Relaxed structures: P-3m1 PtS2(0001) on P42/mnm TiO2(100)

5 cells of PtS2(0001) on 4 of TiO2(100), with [1-100] along [001]; the film is strained by +3.2% and −4.0% in the plane and +1.1% along its normal. The learned potential PET-MAD placed the film on the substrate, for up to three pairs of terminations. DFT then relaxed up to 6 Å on each side of the interface, with the rest of the substrate held and the rest of the film rigid, and the same atoms of each slab alone.

The interface (64 O, 25 Pt, 50 S and 32 Ti atoms), relaxed in r2SCAN+rVV10:
171
Lattice="-5.9148 0 0 -2.9574 -9.175 0 0 0 57.6" pbc="T T F"
O -5.917 -7.46 7.056
O -2.959 -7.46 7.056
O -5.917 -2.873 7.056
O -2.959 -2.873 7.056
Ti -7.397 -6.964 8.031
Ti -4.44 -6.964 8.031
Ti -4.44 -2.377 8.031
Ti -1.482 -2.377 8.031
O -5.912 -5.762 8.813
O -2.955 -5.762 8.813
O -5.912 -1.175 8.813
O -2.955 -1.175 8.813
O -7.393 -8.17 9.399
O -4.435 -8.17 9.399
O -4.435 -3.583 9.399
O -1.478 -3.583 9.399
Ti -5.925 -4.62 10.273
Ti -2.967 -4.62 10.273
Ti -5.925 -0.033 10.273
Ti -2.967 -0.033 10.273
O -7.394 -5.435 11.167
O -4.437 -5.435 11.167
O -4.437 -0.848 11.167
O -1.479 -0.848 11.167
O -5.914 -7.725 11.681
O -2.957 -7.725 11.681
O -5.914 -3.138 11.681
O -2.957 -3.138 11.681
Ti -7.393 -6.881 12.586
Ti -4.436 -6.881 12.586
Ti -4.436 -2.294 12.586
Ti -1.479 -2.294 12.586
O -5.915 -5.983 13.484
O -2.957 -5.983 13.484
O -5.915 -1.396 13.484
O -2.957 -1.396 13.484
O -7.393 -8.277 13.982
O -4.436 -8.277 13.982
O -4.436 -3.689 13.982
O -1.479 -3.689 13.982
Ti -5.915 -4.588 14.88
Ti -2.957 -4.588 14.88
Ti -2.957 0 14.88
Ti 0 0 14.88
O -7.394 -5.485 15.778
O -4.436 -5.485 15.778
O -4.436 -0.898 15.778
O -1.479 -0.898 15.778
O -5.915 -7.779 16.276
O -2.957 -7.779 16.276
O -5.915 -3.192 16.276
O -2.957 -3.192 16.276
Ti -7.393 -6.881 17.173
Ti -4.436 -6.881 17.173
Ti -4.436 -2.294 17.173
Ti -1.479 -2.294 17.173
O -5.915 -5.983 18.071
O -2.957 -5.983 18.071
O -5.915 -1.396 18.071
O -2.957 -1.396 18.071
O -7.393 -8.277 18.569
O -4.436 -8.277 18.569
O -4.436 -3.689 18.569
O -1.479 -3.689 18.569
Ti -5.915 -4.588 19.467
Ti -2.957 -4.588 19.467
Ti -2.957 0 19.467
Ti 0 0 19.467
O -7.394 -5.447 20.363
O -4.436 -5.447 20.364
O -4.436 -0.859 20.362
O -1.479 -0.86 20.362
O -5.913 -7.744 20.889
O -2.958 -7.745 20.891
O -5.915 -3.158 20.889
O -2.957 -3.156 20.888
Ti -7.393 -6.91 21.78
Ti -4.434 -6.909 21.782
Ti -4.436 -2.322 21.779
Ti -1.478 -2.322 21.778
O -5.915 -5.867 22.626
O -2.956 -5.869 22.637
O -5.914 -1.279 22.626
O -2.958 -1.28 22.631
O -7.387 -8.063 23.237
O -4.442 -8.06 23.243
O -4.435 -3.472 23.238
O -1.479 -3.473 23.238
Ti -5.914 -4.668 24.004
Ti -2.956 -4.67 24.025
Ti -5.915 -0.082 24.012
Ti -2.956 -0.088 24.016
O -7.387 -5.205 24.969
O -4.44 -5.205 24.966
O -4.442 -0.618 24.968
O -1.472 -0.633 24.959
S -2.924 -7.461 27.566
S -5.891 -5.636 27.602
S -2.929 -3.775 27.568
S -5.887 -1.965 27.569
S -2.931 -0.097 27.601
Pt -6.83 -7.457 28.842
Pt -3.87 -5.622 28.812
Pt -6.828 -3.787 28.822
Pt -3.873 -1.951 28.817
Pt -0.912 -0.118 28.816
S -4.801 -7.454 30.048
S -4.808 -3.792 30.041
S -1.853 -1.947 30.046
S -1.857 -5.614 30.058
S -4.814 -0.129 30.056
S -2.69 -7.457 32.732
S -5.647 -5.622 32.732
S -2.69 -3.787 32.732
S -5.647 -1.952 32.732
S -2.69 -0.117 32.732
Pt -6.594 -7.455 33.97
Pt -3.637 -5.62 33.97
Pt -6.594 -3.785 33.97
Pt -3.637 -1.95 33.97
Pt -0.679 -0.116 33.97
S -4.583 -7.455 35.206
S -7.541 -5.62 35.206
S -4.583 -3.785 35.206
S -1.626 -1.95 35.206
S -4.583 -0.115 35.206
S -2.69 -7.457 37.883
S -5.647 -5.622 37.883
S -2.69 -3.787 37.883
S -5.647 -1.952 37.883
S -2.69 -0.117 37.883
Pt -6.594 -7.455 39.12
Pt -3.637 -5.62 39.12
Pt -6.594 -3.785 39.12
Pt -3.637 -1.95 39.12
Pt -0.679 -0.116 39.12
S -4.583 -7.455 40.357
S -7.541 -5.62 40.357
S -4.583 -3.785 40.357
S -1.626 -1.95 40.357
S -4.583 -0.115 40.357
S -2.69 -7.457 43.033
S -5.647 -5.622 43.033
S -2.69 -3.787 43.033
S -5.647 -1.952 43.033
S -2.69 -0.117 43.033
Pt -6.594 -7.455 44.271
Pt -3.637 -5.62 44.271
Pt -6.594 -3.785 44.271
Pt -3.637 -1.95 44.271
Pt -0.679 -0.116 44.271
S -4.583 -7.455 45.507
S -7.541 -5.62 45.507
S -4.583 -3.785 45.507
S -1.626 -1.95 45.507
S -4.583 -0.115 45.507
S -2.514 -7.46 48.154
S -5.472 -5.625 48.154
S -2.514 -3.79 48.154
S -5.472 -1.955 48.154
S -2.514 -0.12 48.154
Pt -6.408 -7.46 49.381
Pt -3.451 -5.625 49.381
Pt -6.408 -3.79 49.381
Pt -3.451 -1.955 49.381
Pt -0.493 -0.12 49.381
S -4.388 -7.459 50.626
S -7.346 -5.624 50.626
S -4.388 -3.789 50.626
S -1.431 -1.954 50.626
S -4.388 -0.119 50.626

The strained slab of P-3m1 PtS2(0001) alone (25 Pt and 50 S atoms), relaxed in r2SCAN+rVV10:
75
Lattice="-5.9148 0 0 -2.9574 -9.175 0 0 0 38.4" pbc="T T F"
S -2.924 -7.456 7.69
S -5.879 -5.622 7.691
S -2.922 -3.787 7.691
S -5.88 -1.951 7.692
S -2.922 -0.116 7.691
Pt -6.819 -7.458 8.937
Pt -3.861 -5.622 8.938
Pt -6.818 -3.788 8.938
Pt -3.86 -1.952 8.938
Pt -0.904 -0.117 8.938
S -4.799 -7.457 10.164
S -1.842 -5.622 10.165
S -4.798 -3.786 10.165
S -1.841 -1.952 10.165
S -4.798 -0.118 10.164
S -2.74 -7.448 12.816
S -5.698 -5.613 12.816
S -2.74 -3.778 12.816
S -5.698 -1.943 12.816
S -2.74 -0.108 12.816
Pt -6.645 -7.447 14.054
Pt -3.687 -5.612 14.054
Pt -6.645 -3.777 14.054
Pt -3.687 -1.942 14.054
Pt -0.73 -0.107 14.054
S -4.634 -7.446 15.29
S -7.591 -5.611 15.29
S -4.634 -3.776 15.29
S -1.677 -1.941 15.29
S -4.634 -0.106 15.29
S -2.74 -7.448 17.966
S -5.698 -5.613 17.966
S -2.74 -3.778 17.966
S -5.698 -1.943 17.966
S -2.74 -0.108 17.966
Pt -6.645 -7.447 19.204
Pt -3.687 -5.612 19.204
Pt -6.645 -3.777 19.204
Pt -3.687 -1.942 19.204
Pt -0.73 -0.107 19.204
S -4.634 -7.446 20.44
S -7.591 -5.611 20.44
S -4.634 -3.776 20.44
S -1.677 -1.941 20.44
S -4.634 -0.106 20.44
S -2.74 -7.448 23.117
S -5.698 -5.613 23.117
S -2.74 -3.778 23.117
S -5.698 -1.943 23.117
S -2.74 -0.108 23.117
Pt -6.645 -7.447 24.355
Pt -3.687 -5.612 24.355
Pt -6.645 -3.777 24.355
Pt -3.687 -1.942 24.355
Pt -0.73 -0.107 24.355
S -4.634 -7.446 25.591
S -7.591 -5.611 25.591
S -4.634 -3.776 25.591
S -1.677 -1.941 25.591
S -4.634 -0.106 25.591
S -2.565 -7.451 28.238
S -5.522 -5.616 28.238
S -2.565 -3.781 28.238
S -5.522 -1.946 28.238
S -2.565 -0.111 28.238
Pt -6.459 -7.451 29.465
Pt -3.501 -5.616 29.465
Pt -6.459 -3.781 29.465
Pt -3.501 -1.946 29.465
Pt -0.544 -0.111 29.465
S -4.439 -7.451 30.71
S -7.396 -5.616 30.71
S -4.439 -3.781 30.71
S -1.481 -1.946 30.71
S -4.439 -0.111 30.71
